Relaxed surfaces of Y3N2 (R-3m)

Miller indices refer to the conventional cell with roughly a = 3.5 Å, c = 26.4 Å. A slab's termination, or an adsorbate's site, needn't be the most stable one. Unless it was free, the lattice is the bulk crystal's, which may come from another functional.

A (01-15) slab with Y beyond the crystal's formula (8 N and 13 Y atoms), relaxed in r2SCAN:
21
Lattice="3.4936 0 0 1.7468 10.1022 0 0 0 25.7867" pbc="T T F"
Y 1.747 9.869 7.793
N 3.494 8.247 7.937
Y 1.747 6.661 8.144
Y 1.747 1.887 9.814
N 3.494 0.228 10.046
Y 3.494 8.576 10.332
N 1.747 6.795 10.43
Y 3.494 5.185 10.713
Y 3.494 0.407 12.485
N 3.494 8.846 12.74
Y 1.747 7.082 12.894
N 3.494 5.318 13.047
Y 1.747 3.654 13.302
Y 3.494 8.979 15.074
N 1.747 7.369 15.357
Y 3.494 5.588 15.455
N 1.747 3.834 15.74
Y 3.494 2.174 15.973
Y 1.747 7.502 17.643
N 3.494 5.917 17.85
Y 1.747 4.294 17.993

A (01-15) slab with Y beyond the crystal's formula (18 N and 28 Y atoms), relaxed in r2SCAN:
46
Lattice="3.4936 0 0 0 20.2043 0 0 0 26.5639" pbc="T T F"
Y 0 17.423 7.704
N 1.747 15.948 8.047
Y 1.747 3.884 8.156
N 0 2.325 8.308
Y 0 14.188 8.256
Y 1.747 0.682 8.442
N 1.747 12.476 8.362
Y 0 10.939 8.483
Y 0 5.96 10.276
N 1.747 4.303 10.416
Y 1.747 16.09 10.409
N 0 14.431 10.566
Y 0 2.54 10.711
N 1.747 0.775 10.8
N 0 10.929 10.792
Y 1.747 12.703 10.77
Y 1.747 9.318 11.009
Y 0 19.381 11.027
Y 1.747 4.435 12.871
Y 0 14.544 13.034
N 0 2.788 13.135
N 1.747 12.897 13.191
Y 1.747 1.041 13.282
Y 0 11.143 13.282
N 1.747 9.389 13.373
N 0 19.498 13.428
Y 0 7.742 13.53
Y 1.747 17.851 13.693
Y 0 2.906 15.537
Y 1.747 12.968 15.555
N 1.747 1.307 15.764
Y 1.747 9.583 15.794
N 0 11.357 15.772
Y 0 19.746 15.853
N 0 7.856 15.998
N 1.747 17.983 16.147
Y 1.747 6.196 16.155
Y 0 16.326 16.288
Y 1.747 1.4 18.122
Y 0 11.347 18.081
N 1.747 9.81 18.202
Y 0 8.098 18.308
N 0 19.961 18.256
Y 1.747 18.402 18.407
N 1.747 6.338 18.517
Y 0 4.863 18.86

A (01-15) slab with Y3 beyond the crystal's formula (8 N and 15 Y atoms), relaxed in r2SCAN:
23
Lattice="3.4936 0 0 1.7468 10.1022 0 0 0 26.5639" pbc="T T F"
Y 1.747 7.462 7.755
N 3.494 5.854 8.006
Y 1.747 4.272 8.17
Y 1.747 0.583 8.443
Y 3.494 6.023 10.391
N 1.747 4.319 10.492
Y 3.494 2.559 10.718
N 1.747 0.794 10.792
Y 1.747 9.298 11.01
Y 1.747 4.414 12.922
N 3.494 2.784 13.103
Y 1.747 1.041 13.282
N 1.747 9.4 13.461
Y 3.494 7.77 13.642
Y 3.494 2.886 15.554
N 1.747 1.287 15.772
Y 1.747 9.625 15.846
N 3.494 7.865 16.072
Y 1.747 6.161 16.173
Y 1.747 1.499 18.12
Y 3.494 7.911 18.394
N 1.747 6.329 18.558
Y 3.494 4.722 18.809

A (01-15) slab (8 N and 12 Y atoms), relaxed in r2SCAN:
20
Lattice="3.4936 0 0 1.7468 10.1022 0 0 0 23.9422" pbc="T T F"
Y 1.747 7.35 7.758
N 3.494 5.862 8.023
Y 1.747 4.098 8.231
N 3.494 2.388 8.325
Y 1.747 0.84 8.382
Y 3.494 5.974 10.398
N 1.747 4.299 10.553
Y 3.494 2.582 10.717
N 1.747 0.811 10.754
Y 1.747 9.302 10.936
Y 1.747 4.392 13.007
Y 1.747 1.01 13.225
N 3.494 2.781 13.188
N 1.747 9.395 13.389
Y 3.494 7.72 13.544
N 1.747 1.204 15.617
Y 3.494 2.752 15.56
Y 1.747 9.596 15.711
N 3.494 7.832 15.919
Y 1.747 6.344 16.185

A (01-15) slab with Y5 beyond the crystal's formula (14 N and 26 Y atoms), relaxed in r2SCAN:
40
Lattice="6.9872 0 0 1.7468 10.1022 0 0 0 25.7867" pbc="T T F"
Y 8.609 9.94 7.77
Y 5.37 9.955 7.77
N 6.985 8.236 7.954
Y 1.63 6.559 8.176
Y 5.356 6.564 8.173
Y 1.754 1.864 9.815
Y 5.236 1.89 9.821
N 3.497 0.229 10.05
N 6.985 0.232 10.043
Y 3.494 8.582 10.331
Y 6.986 8.569 10.338
N 1.744 6.788 10.431
N 5.242 6.79 10.432
Y 3.495 5.195 10.709
Y 6.986 5.171 10.74
Y 3.497 0.405 12.477
Y 6.984 0.41 12.468
N 3.493 8.839 12.692
N 6.989 8.844 12.739
Y 1.747 7.082 12.893
Y 5.24 7.082 12.893
N 3.492 5.32 13.048
N 6.988 5.324 13.095
Y 1.75 3.651 13.318
Y 5.236 3.656 13.31
Y 3.495 8.993 15.046
Y 6.986 8.968 15.077
Y 3.494 5.595 15.449
N 1.75 7.376 15.355
N 5.239 7.373 15.355
Y 6.986 5.582 15.456
N 1.749 3.83 15.743
N 5.237 3.832 15.737
Y 3.498 2.172 15.966
Y 6.979 2.197 15.972
Y 1.864 7.604 17.611
Y 5.125 7.599 17.614
N 3.496 5.928 17.833
Y 1.872 4.223 18.016
Y 5.111 4.209 18.017

A (01-15) slab with Y4 beyond the crystal's formula (16 N and 28 Y atoms), relaxed in r2SCAN:
44
Lattice="3.4936 0 0 0 20.2043 0 0 0 28.4083" pbc="T T F"
Y 0 20.045 7.82
N 1.747 18.417 7.947
Y 0 16.856 8.129
Y 1.747 5.866 8.247
Y 1.747 1.886 9.868
N 0 0.238 10.088
Y 0 8.196 10.152
N 1.747 6.576 10.43
N 0 16.888 10.431
Y 1.747 18.696 10.354
Y 1.747 15.282 10.683
Y 0 4.945 10.861
Y 1.747 10.401 12.223
Y 0 0.408 12.521
N 0 8.79 12.523
N 1.747 18.947 12.77
Y 1.747 7.011 12.853
Y 0 17.183 12.91
N 1.747 15.4 13.028
N 0 5.251 13.165
Y 0 13.788 13.298
Y 1.747 3.632 13.495
Y 0 9.022 14.913
Y 1.747 19.069 15.11
N 1.747 7.402 15.244
N 0 17.457 15.38
Y 1.747 15.675 15.498
Y 0 5.643 15.555
N 0 13.91 15.638
N 1.747 3.863 15.885
Y 1.747 12.245 15.887
Y 0 2.252 16.186
Y 1.747 7.708 17.548
Y 0 17.576 17.725
N 0 6.077 17.979
N 1.747 15.97 17.977
Y 0 14.162 18.054
Y 1.747 4.457 18.257
N 1.747 12.416 18.32
Y 0 10.767 18.541
Y 0 6.787 20.161
Y 1.747 16.001 20.28
N 0 14.44 20.461
Y 1.747 12.812 20.588
